Relaxed structures from a DFT study of these cases:
- MoOCl4 adsorbed on a full inhibitor layer of acetic acid (bound by AcOH → C2H3O2* + ½ H2; 5.6 per nm²) on bare TiN(100)
- the reaction [C2H3O2]* + MoOCl4 → Cl* + [C2H3O2]MoOCl3* at a full inhibitor layer of acetic acid (bound by AcOH → C2H3O2* + ½ H2; 5.6 per nm²) on bare TiN(100)
- MoOCl4 adsorbed on a full inhibitor layer of acetic acid (bound by AcOH → C2H3O2* + ½ H2; 5.6 per nm²), less one molecule per cell, on bare TiN(100)

They can include metastable forms and reference structures, such as a clean host or a free molecule. Learned potentials proposed many of the starting structures, and made any amorphous part.

A slab (C20Cl4H30MoN80O21Ti80), relaxed in r2SCAN+rVV10 with the first 80 atoms held:
236
Lattice="13.3585 0 0 0 13.3585 0 0 0 27.5" pbc="T T F"
N 0 0 6
N 6.679 0 6
Ti 4.676 0.668 6
Ti 11.355 0.668 6
N 2.672 1.336 6
N 9.351 1.336 6
Ti 0.668 2.004 6
Ti 7.347 2.004 6
N 5.343 2.672 6
N 12.023 2.672 6
Ti 3.34 3.34 6
Ti 10.019 3.34 6
N 1.336 4.008 6
N 8.015 4.008 6
Ti 6.011 4.676 6
Ti 12.691 4.676 6
N 4.008 5.343 6
N 10.687 5.343 6
Ti 2.004 6.011 6
Ti 8.683 6.011 6
N 0 6.679 6
N 6.679 6.679 6
Ti 4.676 7.347 6
Ti 11.355 7.347 6
N 2.672 8.015 6
N 9.351 8.015 6
Ti 0.668 8.683 6
Ti 7.347 8.683 6
N 5.343 9.351 6
N 12.023 9.351 6
Ti 3.34 10.019 6
Ti 10.019 10.019 6
N 1.336 10.687 6
N 8.015 10.687 6
Ti 6.011 11.355 6
Ti 12.691 11.355 6
N 4.008 12.023 6
N 10.687 12.023 6
Ti 2.004 12.691 6
Ti 8.683 12.691 6
Ti 0 0 8.112
Ti 6.679 0 8.112
N 4.676 0.668 8.112
N 11.355 0.668 8.112
Ti 2.672 1.336 8.112
Ti 9.351 1.336 8.112
N 0.668 2.004 8.112
N 7.347 2.004 8.112
Ti 5.343 2.672 8.112
Ti 12.023 2.672 8.112
N 3.34 3.34 8.112
N 10.019 3.34 8.112
Ti 1.336 4.008 8.112
Ti 8.015 4.008 8.112
N 6.011 4.676 8.112
N 12.691 4.676 8.112
Ti 4.008 5.343 8.112
Ti 10.687 5.343 8.112
N 2.004 6.011 8.112
N 8.683 6.011 8.112
Ti 0 6.679 8.112
Ti 6.679 6.679 8.112
N 4.676 7.347 8.112
N 11.355 7.347 8.112
Ti 2.672 8.015 8.112
Ti 9.351 8.015 8.112
N 0.668 8.683 8.112
N 7.347 8.683 8.112
Ti 5.343 9.351 8.112
Ti 12.023 9.351 8.112
N 3.34 10.019 8.112
N 10.019 10.019 8.112
Ti 1.336 10.687 8.112
Ti 8.015 10.687 8.112
N 6.011 11.355 8.112
N 12.691 11.355 8.112
Ti 4.008 12.023 8.112
Ti 10.687 12.023 8.112
N 2.004 12.691 8.112
N 8.683 12.691 8.112
Ti 4.678 0.674 10.222
Ti 11.354 0.663 10.226
Ti 0.66 2.008 10.224
Ti 7.359 1.993 10.22
Ti 3.34 3.346 10.22
Ti 10.024 3.34 10.227
Ti 6.012 4.676 10.208
Ti 12.691 4.676 10.236
Ti 1.999 6.011 10.227
Ti 8.683 6.005 10.22
Ti 11.363 7.343 10.224
Ti 4.664 7.358 10.22
Ti 0.669 8.689 10.226
Ti 7.346 8.677 10.222
Ti 3.34 10.025 10.231
Ti 10.012 10.009 10.219
Ti 6.012 11.355 10.218
Ti 12.691 11.355 10.218
Ti 2.012 12.7 10.219
Ti 8.683 12.685 10.231
N 0.002 0.001 10.255
N 2.671 1.344 10.255
N 9.356 1.331 10.261
N 5.349 2.672 10.252
N 12.02 2.672 10.266
N 1.334 4.008 10.264
N 8.017 4.002 10.252
N 4.006 5.349 10.252
N 10.689 5.343 10.264
N 0.002 6.679 10.266
N 6.674 6.679 10.252
N 2.667 8.02 10.261
N 9.352 8.007 10.255
N 5.342 9.353 10.257
N 12.021 9.35 10.255
N 1.339 10.693 10.258
N 8.013 10.683 10.255
N 4.009 12.026 10.255
N 10.683 12.017 10.258
N 6.681 13.356 10.257
N 6.011 4.675 12.234
N 6.012 11.355 12.243
N 12.691 11.355 12.245
N 11.367 0.629 12.288
N 4.668 0.707 12.282
N 0.643 1.992 12.287
N 7.366 1.971 12.282
N 3.374 3.359 12.285
N 10.006 3.362 12.289
N 2.016 5.988 12.289
N 8.649 5.992 12.285
N 4.657 7.38 12.282
N 11.38 7.359 12.287
N 7.355 8.644 12.283
N 0.656 8.722 12.288
N 9.988 9.993 12.278
N 2.035 12.717 12.278
Ti 9.356 1.315 12.385
Ti 2.683 1.357 12.373
Ti 5.357 2.68 12.364
Ti 12.015 2.671 12.396
Ti 1.335 4.004 12.393
Ti 8.015 4.004 12.362
N 12.691 4.675 12.367
Ti 4.008 5.347 12.362
Ti 10.688 5.347 12.392
Ti 0.009 6.68 12.397
Ti 6.666 6.671 12.364
Ti 2.667 8.037 12.385
Ti 9.34 7.994 12.374
Ti 5.338 9.357 12.372
Ti 12.024 9.356 12.369
N 3.342 10.032 12.36
Ti 1.342 10.706 12.375
Ti 8.011 10.672 12.369
Ti 4.012 12.038 12.369
Ti 10.681 12.004 12.376
N 8.681 12.678 12.36
Ti -0.001 13.354 12.369
Ti 6.685 13.352 12.372
O 9.687 1.467 14.368
O 2.555 1.678 14.37
O 11.696 2.459 14.368
O 5.706 2.813 14.374
O 1.544 3.679 14.365
O 7.712 3.814 14.355
O 4.31 5.537 14.355
O 10.482 5.674 14.364
O 6.317 6.538 14.374
O 0.328 6.892 14.369
O 9.471 7.674 14.37
O 2.338 7.884 14.368
O 5.694 9.485 14.374
O 11.827 9.647 14.361
O 7.719 10.451 14.369
O 1.216 11.067 14.377
O 10.809 11.645 14.377
O 4.305 12.258 14.369
O 0.197 13.064 14.361
O 6.33 13.224 14.374
C 10.706 1.935 14.965
C 2.065 2.691 14.964
C 6.749 3.245 14.95
C 5.273 6.106 14.95
C 9.966 6.664 14.964
C 1.319 7.414 14.966
C 6.74 9.9 14.954
C 11.246 10.607 14.955
C 0.782 12.106 14.955
C 5.284 12.807 14.954
C 6.876 3.042 16.427
C 5.146 6.309 16.427
C 6.842 9.699 16.434
C 11.042 10.476 16.43
C 0.996 12.242 16.428
C 5.187 13.002 16.435
C 10.731 1.886 16.452
C 2.073 2.712 16.452
C 9.971 6.65 16.452
C 1.297 7.457 16.453
H 4.749 0.632 16.599
H 7.37 2.077 16.574
H 4.654 7.276 16.573
H 7.289 8.714 16.592
H 10.164 9.84 16.575
H 1.872 12.883 16.564
H 10.093 1.086 16.822
H 11.749 1.785 16.822
H 1.095 2.373 16.808
H 10.352 2.837 16.838
H 2.203 3.725 16.826
H 9.855 5.638 16.834
H 1.655 6.495 16.834
H 10.949 7 16.795
H 0.282 7.578 16.825
H 1.952 8.241 16.826
H 2.833 2.045 16.852
H 5.898 3.005 16.904
H 7.505 3.809 16.874
H 4.515 5.544 16.874
H 6.123 6.345 16.904
H 9.21 7.312 16.857
H 5.857 9.701 16.896
H 11.888 9.974 16.896
H 7.492 10.447 16.883
H 1.192 11.277 16.888
H 10.852 11.444 16.888
H 4.531 12.259 16.882
H 0.151 12.744 16.898
H 6.172 12.99 16.895
O 12.693 4.668 17.011
Mo 12.693 4.669 18.668
Cl 13.096 2.442 19.269
Cl 10.46 4.266 19.254
Cl 1.568 5.073 19.253
Cl 12.291 6.896 19.268

A slab (C20Cl4H30MoN80O21Ti80, net moment 1 μB), relaxed in r2SCAN+rVV10 with the first 80 atoms held:
236
Lattice="13.3585 0 0 0 13.3585 0 0 0 27.5" pbc="T T F"
N 0 0 6
N 6.679 0 6
Ti 4.676 0.668 6
Ti 11.355 0.668 6
N 2.672 1.336 6
N 9.351 1.336 6
Ti 0.668 2.004 6
Ti 7.347 2.004 6
N 5.343 2.672 6
N 12.023 2.672 6
Ti 3.34 3.34 6
Ti 10.019 3.34 6
N 1.336 4.008 6
N 8.015 4.008 6
Ti 6.011 4.676 6
Ti 12.691 4.676 6
N 4.008 5.343 6
N 10.687 5.343 6
Ti 2.004 6.011 6
Ti 8.683 6.011 6
N 0 6.679 6
N 6.679 6.679 6
Ti 4.676 7.347 6
Ti 11.355 7.347 6
N 2.672 8.015 6
N 9.351 8.015 6
Ti 0.668 8.683 6
Ti 7.347 8.683 6
N 5.343 9.351 6
N 12.023 9.351 6
Ti 3.34 10.019 6
Ti 10.019 10.019 6
N 1.336 10.687 6
N 8.015 10.687 6
Ti 6.011 11.355 6
Ti 12.691 11.355 6
N 4.008 12.023 6
N 10.687 12.023 6
Ti 2.004 12.691 6
Ti 8.683 12.691 6
Ti 0 0 8.112
Ti 6.679 0 8.112
N 4.676 0.668 8.112
N 11.355 0.668 8.112
Ti 2.672 1.336 8.112
Ti 9.351 1.336 8.112
N 0.668 2.004 8.112
N 7.347 2.004 8.112
Ti 5.343 2.672 8.112
Ti 12.023 2.672 8.112
N 3.34 3.34 8.112
N 10.019 3.34 8.112
Ti 1.336 4.008 8.112
Ti 8.015 4.008 8.112
N 6.011 4.676 8.112
N 12.691 4.676 8.112
Ti 4.008 5.343 8.112
Ti 10.687 5.343 8.112
N 2.004 6.011 8.112
N 8.683 6.011 8.112
Ti 0 6.679 8.112
Ti 6.679 6.679 8.112
N 4.676 7.347 8.112
N 11.355 7.347 8.112
Ti 2.672 8.015 8.112
Ti 9.351 8.015 8.112
N 0.668 8.683 8.112
N 7.347 8.683 8.112
Ti 5.343 9.351 8.112
Ti 12.023 9.351 8.112
N 3.34 10.019 8.112
N 10.019 10.019 8.112
Ti 1.336 10.687 8.112
Ti 8.015 10.687 8.112
N 6.011 11.355 8.112
N 12.691 11.355 8.112
Ti 4.008 12.023 8.112
Ti 10.687 12.023 8.112
N 2.004 12.691 8.112
N 8.683 12.691 8.112
Ti 4.678 0.674 10.222
Ti 11.354 0.663 10.225
Ti 0.66 2.009 10.224
Ti 7.358 1.994 10.219
Ti 3.34 3.345 10.22
Ti 10.024 3.34 10.226
Ti 6.011 4.675 10.208
Ti 12.691 4.675 10.236
Ti 1.998 6.011 10.226
Ti 8.683 6.006 10.22
Ti 11.363 7.342 10.224
Ti 4.665 7.357 10.219
Ti 0.669 8.688 10.225
Ti 7.345 8.677 10.222
Ti 3.34 10.025 10.23
Ti 10.012 10.01 10.219
Ti 6.011 11.355 10.217
Ti 12.691 11.355 10.218
Ti 2.011 12.7 10.219
Ti 8.683 12.685 10.23
N 0.002 0.001 10.255
N 2.671 1.344 10.255
N 9.356 1.331 10.261
N 5.348 2.672 10.252
N 12.02 2.672 10.267
N 1.334 4.008 10.265
N 8.017 4.002 10.252
N 4.006 5.349 10.252
N 10.689 5.343 10.265
N 0.002 6.679 10.267
N 6.674 6.679 10.252
N 2.667 8.02 10.261
N 9.352 8.007 10.255
N 5.342 9.353 10.257
N 12.021 9.35 10.255
N 1.339 10.693 10.258
N 8.013 10.683 10.256
N 4.009 12.026 10.256
N 10.683 12.017 10.258
N 6.681 13.356 10.257
N 6.011 4.675 12.235
N 6.011 11.355 12.243
N 12.691 11.355 12.245
N 11.367 0.629 12.289
N 4.668 0.706 12.283
N 0.643 1.992 12.287
N 7.366 1.972 12.282
N 3.374 3.359 12.286
N 10.006 3.362 12.289
N 2.017 5.989 12.289
N 8.649 5.992 12.286
N 4.657 7.379 12.282
N 11.38 7.359 12.287
N 7.354 8.645 12.283
N 0.655 8.722 12.289
N 9.988 9.993 12.279
N 2.035 12.717 12.279
Ti 9.356 1.315 12.389
Ti 2.683 1.356 12.377
Ti 5.358 2.681 12.369
Ti 12.014 2.671 12.403
Ti 1.336 4.003 12.398
Ti 8.014 4.004 12.365
N 12.691 4.675 12.37
Ti 4.008 5.347 12.365
Ti 10.687 5.348 12.398
Ti 0.009 6.68 12.403
Ti 6.665 6.67 12.369
Ti 2.667 8.036 12.389
Ti 9.34 7.995 12.377
Ti 5.339 9.358 12.375
Ti 12.023 9.356 12.372
N 3.342 10.032 12.362
Ti 1.34 10.707 12.38
Ti 8.01 10.672 12.372
Ti 4.013 12.038 12.372
Ti 10.682 12.003 12.38
N 8.681 12.678 12.362
Ti -0.001 13.354 12.372
Ti 6.683 13.352 12.375
O 9.685 1.466 14.366
O 2.555 1.675 14.367
O 11.694 2.454 14.368
O 5.708 2.813 14.374
O 1.547 3.675 14.364
O 7.713 3.815 14.355
O 4.31 5.536 14.355
O 10.477 5.676 14.364
O 6.315 6.537 14.374
O 0.329 6.896 14.368
O 9.468 7.676 14.367
O 2.338 7.884 14.366
O 5.694 9.485 14.374
O 11.827 9.645 14.36
O 7.718 10.452 14.369
O 1.212 11.068 14.378
O 10.811 11.643 14.378
O 4.305 12.257 14.37
O 0.196 13.064 14.36
O 6.329 13.224 14.373
C 10.706 1.927 14.967
C 2.069 2.688 14.965
C 6.751 3.245 14.952
C 5.272 6.105 14.952
C 9.956 6.664 14.965
C 1.318 7.421 14.967
C 6.739 9.901 14.956
C 11.247 10.604 14.957
C 0.778 12.107 14.957
C 5.284 12.808 14.956
C 6.879 3.043 16.428
C 5.145 6.307 16.428
C 6.838 9.702 16.435
C 11.041 10.472 16.431
C 0.987 12.241 16.43
C 5.186 13.005 16.436
C 10.734 1.867 16.451
C 2.083 2.709 16.45
C 9.945 6.645 16.45
C 1.292 7.475 16.451
H 4.756 0.638 16.599
H 7.361 2.072 16.575
H 4.664 7.279 16.575
H 7.273 8.712 16.596
H 10.152 9.851 16.574
H 1.876 12.864 16.569
H 10.083 1.076 16.817
H 11.75 1.748 16.819
H 2.842 2.039 16.848
H 1.107 2.373 16.813
H 10.375 2.822 16.848
H 2.215 3.721 16.828
H 9.815 5.634 16.83
H 1.643 6.515 16.843
H 10.923 6.981 16.81
H 9.188 7.316 16.849
H 0.277 7.601 16.821
H 1.95 8.259 16.821
H 5.902 3.018 16.907
H 7.519 3.802 16.874
O 12.692 4.674 16.936
H 4.503 5.549 16.874
H 6.121 6.331 16.907
H 5.853 9.716 16.896
H 11.877 9.951 16.896
H 7.496 10.443 16.884
H 1.164 11.273 16.893
H 10.869 11.441 16.893
H 4.526 12.266 16.884
H 0.152 12.76 16.897
H 6.172 12.986 16.896
Mo 12.69 4.673 18.595
Cl 13.097 2.436 19.209
Cl 10.447 4.263 19.191
Cl 1.574 5.081 19.196
Cl 12.282 6.908 19.212

A slab (C20Cl4H30MoN80O21Ti80), relaxed in r2SCAN+rVV10 with the first 80 atoms held:
236
Lattice="13.3585 0 0 0 13.3585 0 0 0 27.5" pbc="T T F"
N 0 0 6
N 6.679 0 6
Ti 4.676 0.668 6
Ti 11.355 0.668 6
N 2.672 1.336 6
N 9.351 1.336 6
Ti 0.668 2.004 6
Ti 7.347 2.004 6
N 5.343 2.672 6
N 12.023 2.672 6
Ti 3.34 3.34 6
Ti 10.019 3.34 6
N 1.336 4.008 6
N 8.015 4.008 6
Ti 6.011 4.676 6
Ti 12.691 4.676 6
N 4.008 5.343 6
N 10.687 5.343 6
Ti 2.004 6.011 6
Ti 8.683 6.011 6
N 0 6.679 6
N 6.679 6.679 6
Ti 4.676 7.347 6
Ti 11.355 7.347 6
N 2.672 8.015 6
N 9.351 8.015 6
Ti 0.668 8.683 6
Ti 7.347 8.683 6
N 5.343 9.351 6
N 12.023 9.351 6
Ti 3.34 10.019 6
Ti 10.019 10.019 6
N 1.336 10.687 6
N 8.015 10.687 6
Ti 6.011 11.355 6
Ti 12.691 11.355 6
N 4.008 12.023 6
N 10.687 12.023 6
Ti 2.004 12.691 6
Ti 8.683 12.691 6
Ti 0 0 8.112
Ti 6.679 0 8.112
N 4.676 0.668 8.112
N 11.355 0.668 8.112
Ti 2.672 1.336 8.112
Ti 9.351 1.336 8.112
N 0.668 2.004 8.112
N 7.347 2.004 8.112
Ti 5.343 2.672 8.112
Ti 12.023 2.672 8.112
N 3.34 3.34 8.112
N 10.019 3.34 8.112
Ti 1.336 4.008 8.112
Ti 8.015 4.008 8.112
N 6.011 4.676 8.112
N 12.691 4.676 8.112
Ti 4.008 5.343 8.112
Ti 10.687 5.343 8.112
N 2.004 6.011 8.112
N 8.683 6.011 8.112
Ti 0 6.679 8.112
Ti 6.679 6.679 8.112
N 4.676 7.347 8.112
N 11.355 7.347 8.112
Ti 2.672 8.015 8.112
Ti 9.351 8.015 8.112
N 0.668 8.683 8.112
N 7.347 8.683 8.112
Ti 5.343 9.351 8.112
Ti 12.023 9.351 8.112
N 3.34 10.019 8.112
N 10.019 10.019 8.112
Ti 1.336 10.687 8.112
Ti 8.015 10.687 8.112
N 6.011 11.355 8.112
N 12.691 11.355 8.112
Ti 4.008 12.023 8.112
Ti 10.687 12.023 8.112
N 2.004 12.691 8.112
N 8.683 12.691 8.112
Ti 4.677 0.672 10.222
Ti 11.353 0.662 10.223
Ti 0.661 2.007 10.221
Ti 7.357 1.993 10.22
Ti 3.341 3.347 10.22
Ti 10.022 3.34 10.226
Ti 6.012 4.676 10.207
Ti 12.689 4.674 10.235
Ti 2 6.013 10.229
Ti 8.683 6.005 10.219
Ti 11.363 7.344 10.222
Ti 4.664 7.359 10.224
Ti 0.671 8.691 10.225
Ti 7.346 8.677 10.222
Ti 3.339 10.023 10.232
Ti 10.013 10.011 10.219
Ti 6.01 11.353 10.219
Ti 12.693 11.354 10.216
Ti 2.012 12.696 10.217
Ti 8.682 12.685 10.229
N 0.002 0.001 10.251
N 2.672 1.344 10.254
N 9.355 1.331 10.26
N 5.348 2.671 10.25
N 12.02 2.671 10.262
N 1.334 4.009 10.261
N 8.016 4.002 10.252
N 4.007 5.349 10.255
N 10.688 5.343 10.261
N 0.002 6.68 10.263
N 6.674 6.679 10.252
N 2.667 8.02 10.267
N 9.352 8.007 10.255
N 5.342 9.353 10.263
N 12.021 9.351 10.255
N 1.34 10.693 10.26
N 8.014 10.683 10.254
N 4.01 12.025 10.258
N 10.684 12.017 10.257
N 6.681 13.356 10.258
N 6.011 4.675 12.234
N 6.012 11.354 12.243
N 12.691 11.356 12.242
N 11.367 0.633 12.289
N 4.668 0.705 12.282
N 0.644 1.993 12.286
N 7.365 1.971 12.283
N 3.372 3.359 12.29
N 10.005 3.361 12.293
N 2.016 5.985 12.283
N 8.651 5.992 12.292
N 4.658 7.38 12.284
N 11.38 7.359 12.287
N 7.358 8.645 12.281
N 0.655 8.722 12.295
N 9.989 9.995 12.276
N 2.035 12.717 12.275
Ti 13.356 0.001 12.364
Ti 9.359 1.319 12.382
Ti 2.681 1.357 12.368
Ti 5.353 2.679 12.36
Ti 12.014 2.672 12.384
Ti 1.338 4 12.379
Ti 8.01 4.001 12.364
N 12.689 4.673 12.358
Ti 4.014 5.347 12.369
Ti 10.681 5.344 12.384
Ti 6.672 6.67 12.366
Ti 13.354 6.68 12.386
Ti 2.658 8.036 12.403
Ti 9.344 7.991 12.372
Ti 5.343 9.355 12.392
Ti 12.024 9.359 12.373
N 3.339 10.029 12.372
Ti 1.339 10.71 12.398
Ti 8.015 10.673 12.371
Ti 4.012 12.038 12.383
Ti 10.683 12.006 12.378
N 8.682 12.68 12.358
Ti 6.684 13.353 12.381
O 0.183 13.09 14.346
O 9.691 1.475 14.379
O 2.545 1.674 14.375
O 11.699 2.477 14.379
O 5.69 2.81 14.37
O 1.529 3.675 14.38
O 7.701 3.805 14.364
O 4.329 5.54 14.372
O 10.525 5.682 14.376
O 6.333 6.546 14.362
O 0.319 6.8 14.36
O 9.511 7.684 14.381
O 2.339 7.763 14.376
O 5.732 9.481 14.376
O 11.817 9.652 14.362
O 7.744 10.462 14.355
O 1.19 11.092 14.369
O 10.817 11.657 14.372
O 4.306 12.268 14.366
O 6.333 13.223 14.374
C 6.731 3.239 14.95
C 1.397 7.135 14.945
C 10.704 1.961 14.966
C 2.052 2.681 14.965
C 5.291 6.129 14.955
C 10.07 6.707 14.966
C 6.781 9.893 14.956
C 11.253 10.62 14.957
C 0.747 12.126 14.952
C 5.285 12.811 14.961
H 2.069 5.704 16.277
C 6.848 3.033 16.428
C 5.178 6.383 16.422
C 1.585 6.683 16.35
C 10.255 6.788 16.447
C 6.917 9.675 16.425
C 11.063 10.508 16.434
C 0.908 12.231 16.429
C 5.179 12.994 16.439
C 10.704 1.944 16.463
C 2.129 2.718 16.46
H 4.703 7.364 16.542
H 4.527 0.498 16.612
H 7.414 2.109 16.577
H 11.214 7.285 16.627
H 7.38 8.693 16.558
H 10.138 9.944 16.592
H 1.959 12.46 16.63
H 3.072 3.201 16.731
H 10.26 1.018 16.825
H 10.079 2.772 16.809
H 0.275 13.02 16.829
H 2.131 1.711 16.872
H 11.71 2.079 16.852
H 5.87 2.915 16.889
H 1.314 3.309 16.872
H 7.403 3.849 16.887
H 4.545 5.645 16.908
H 10.304 5.794 16.884
H 6.161 6.425 16.886
H 0.63 6.561 16.854
H 2.233 7.361 16.895
H 9.473 7.385 16.91
H 5.946 9.669 16.915
Cl 3.303 9.801 16.866
H 11.882 9.955 16.892
H 7.571 10.426 16.865
H 0.712 11.273 16.909
H 10.948 11.489 16.89
H 4.713 12.124 16.904
H 6.152 13.193 16.881
Cl 0.719 9.264 18.665
Mo 3.023 9.412 19.174
O 3.514 7.843 19.374
Cl 4.947 10.718 19.431
Cl 2.363 10.193 21.24

A slab (C20Cl4H30MoN80O21Ti80), relaxed in r2SCAN+rVV10 with the first 80 atoms held:
236
Lattice="13.3585 0 0 0 13.3585 0 0 0 27.5" pbc="T T F"
N 0 0 6
N 6.679 0 6
Ti 4.676 0.668 6
Ti 11.355 0.668 6
N 2.672 1.336 6
N 9.351 1.336 6
Ti 0.668 2.004 6
Ti 7.347 2.004 6
N 5.343 2.672 6
N 12.023 2.672 6
Ti 3.34 3.34 6
Ti 10.019 3.34 6
N 1.336 4.008 6
N 8.015 4.008 6
Ti 6.011 4.676 6
Ti 12.691 4.676 6
N 4.008 5.343 6
N 10.687 5.343 6
Ti 2.004 6.011 6
Ti 8.683 6.011 6
N 0 6.679 6
N 6.679 6.679 6
Ti 4.676 7.347 6
Ti 11.355 7.347 6
N 2.672 8.015 6
N 9.351 8.015 6
Ti 0.668 8.683 6
Ti 7.347 8.683 6
N 5.343 9.351 6
N 12.023 9.351 6
Ti 3.34 10.019 6
Ti 10.019 10.019 6
N 1.336 10.687 6
N 8.015 10.687 6
Ti 6.011 11.355 6
Ti 12.691 11.355 6
N 4.008 12.023 6
N 10.687 12.023 6
Ti 2.004 12.691 6
Ti 8.683 12.691 6
Ti 0 0 8.112
Ti 6.679 0 8.112
N 4.676 0.668 8.112
N 11.355 0.668 8.112
Ti 2.672 1.336 8.112
Ti 9.351 1.336 8.112
N 0.668 2.004 8.112
N 7.347 2.004 8.112
Ti 5.343 2.672 8.112
Ti 12.023 2.672 8.112
N 3.34 3.34 8.112
N 10.019 3.34 8.112
Ti 1.336 4.008 8.112
Ti 8.015 4.008 8.112
N 6.011 4.676 8.112
N 12.691 4.676 8.112
Ti 4.008 5.343 8.112
Ti 10.687 5.343 8.112
N 2.004 6.011 8.112
N 8.683 6.011 8.112
Ti 0 6.679 8.112
Ti 6.679 6.679 8.112
N 4.676 7.347 8.112
N 11.355 7.347 8.112
Ti 2.672 8.015 8.112
Ti 9.351 8.015 8.112
N 0.668 8.683 8.112
N 7.347 8.683 8.112
Ti 5.343 9.351 8.112
Ti 12.023 9.351 8.112
N 3.34 10.019 8.112
N 10.019 10.019 8.112
Ti 1.336 10.687 8.112
Ti 8.015 10.687 8.112
N 6.011 11.355 8.112
N 12.691 11.355 8.112
Ti 4.008 12.023 8.112
Ti 10.687 12.023 8.112
N 2.004 12.691 8.112
N 8.683 12.691 8.112
N 0.006 0.002 10.249
Ti 4.683 0.661 10.229
Ti 11.353 0.666 10.217
Ti 0.664 2.009 10.221
Ti 7.35 1.988 10.22
Ti 3.342 3.339 10.224
Ti 10.022 3.343 10.221
Ti 6.012 4.675 10.207
Ti 12.692 4.676 10.236
Ti 2 6.01 10.226
Ti 8.682 6.007 10.217
N 6.673 6.679 10.249
Ti 11.362 7.342 10.222
Ti 4.663 7.359 10.223
Ti 0.668 8.687 10.229
Ti 7.342 8.678 10.219
Ti 3.341 10.029 10.238
Ti 10.013 10.009 10.215
Ti 5.999 11.37 10.236
Ti 12.692 11.355 10.209
Ti 2.026 12.698 10.231
Ti 8.676 12.687 10.218
N 2.676 1.341 10.265
N 9.355 1.334 10.259
N 5.346 2.668 10.257
N 12.022 2.673 10.259
N 1.336 4.008 10.26
N 8.015 4.001 10.253
N 4.006 5.348 10.252
N 10.689 5.343 10.257
N 0.002 6.68 10.261
N 2.667 8.022 10.263
N 9.351 8.007 10.254
N 12.02 9.35 10.254
N 5.342 9.358 10.263
N 1.339 10.694 10.258
N 8.009 10.683 10.256
N 4.008 12.025 10.285
N 10.683 12.018 10.251
N 6.68 13.356 10.261
N 6.012 4.679 12.231
N 12.678 11.357 12.226
N 11.366 0.636 12.283
N 4.68 0.686 12.326
N 0.643 1.995 12.285
N 7.369 1.987 12.258
N 3.373 3.357 12.29
N 10.007 3.362 12.285
N 2.017 5.992 12.289
N 8.65 5.99 12.286
N 4.658 7.38 12.286
N 11.376 7.358 12.29
N 7.355 8.641 12.267
N 0.649 8.718 12.298
N 9.988 9.993 12.27
N 6.011 11.368 12.282
N 2.025 12.716 12.29
N 8.705 12.673 12.3
Ti 13.355 0.009 12.351
Ti 9.372 1.326 12.38
Ti 2.682 1.352 12.393
Ti 5.353 2.683 12.375
Ti 12.018 2.676 12.384
Ti 1.336 4.004 12.381
Ti 8.014 4.004 12.372
N 12.691 4.676 12.363
Ti 10.689 5.347 12.375
Ti 4.009 5.352 12.36
Ti 0.005 6.682 12.381
Ti 6.666 6.668 12.359
Ti 2.657 8.03 12.382
Ti 9.343 7.987 12.365
Ti 5.344 9.354 12.376
Ti 12.014 9.354 12.368
N 3.332 10.021 12.36
Ti 1.324 10.707 12.364
Ti 8.021 10.668 12.366
Ti 10.688 12.008 12.366
Ti 6.696 0.001 12.478
Ti 4 12.033 12.492
O 0.099 13.077 14.342
O 9.717 1.505 14.356
O 2.504 1.684 14.372
O 11.718 2.509 14.377
O 5.669 2.886 14.353
O 1.52 3.699 14.372
O 7.713 3.802 14.37
O 4.308 5.552 14.362
O 10.489 5.65 14.37
O 6.329 6.529 14.375
O 0.325 6.849 14.381
O 9.461 7.647 14.384
O 2.334 7.85 14.387
O 5.754 9.452 14.37
O 11.755 9.637 14.373
O 7.8 10.36 14.35
O 1.033 11.043 14.351
O 10.771 11.649 14.356
O 3.98 12.029 14.462
Cl 6.887 0.013 14.705
C 6.826 9.818 14.947
C 11.112 10.575 14.935
C 0.506 12.035 14.937
C 10.699 2.026 14.958
C 2.011 2.692 14.965
C 6.713 3.277 14.953
C 5.281 6.109 14.951
C 9.943 6.627 14.962
C 1.339 7.322 14.971
H 2.495 10.284 15.665
C 4.064 11.715 15.689
H 4.09 9.617 15.852
C 3.446 10.44 16.166
H 9.727 9.865 16.308
C 10.629 2.112 16.449
C 6.779 3.091 16.433
C 5.161 6.307 16.43
C 6.973 9.566 16.412
C 10.686 10.387 16.354
C 0.368 11.991 16.42
C 2.005 2.675 16.456
C 9.822 6.541 16.452
C 1.385 7.218 16.463
H 7.65 8.714 16.524
O 4.687 12.462 16.502
H 7.251 2.121 16.619
H 4.59 7.227 16.588
H 10.185 3.08 16.698
H 8.844 6.105 16.677
H 1.92 6.297 16.709
H 12.86 12.568 16.737
H 9.987 1.33 16.849
H 1.365 1.857 16.794
H 3.004 2.443 16.826
H 0.312 10.965 16.779
H 10.521 11.341 16.848
H 11.626 2.079 16.884
H 5.78 3.055 16.864
H 1.642 3.617 16.858
H 7.383 3.865 16.902
H 4.606 5.488 16.884
H 10.591 5.888 16.86
H 6.136 6.425 16.896
H 0.381 7.152 16.876
H 9.868 7.529 16.905
H 1.935 8.054 16.893
H 6.025 9.324 16.882
H 11.394 9.766 16.899
H 7.42 10.435 16.894
H 1.256 12.452 16.868
H 3.335 10.44 17.249
Cl 7.297 12.896 17.922
Mo 5.053 12.571 18.518
Cl 2.819 13.303 18.596
O 5.013 11.027 19.112
Cl 5.445 0.651 20.284
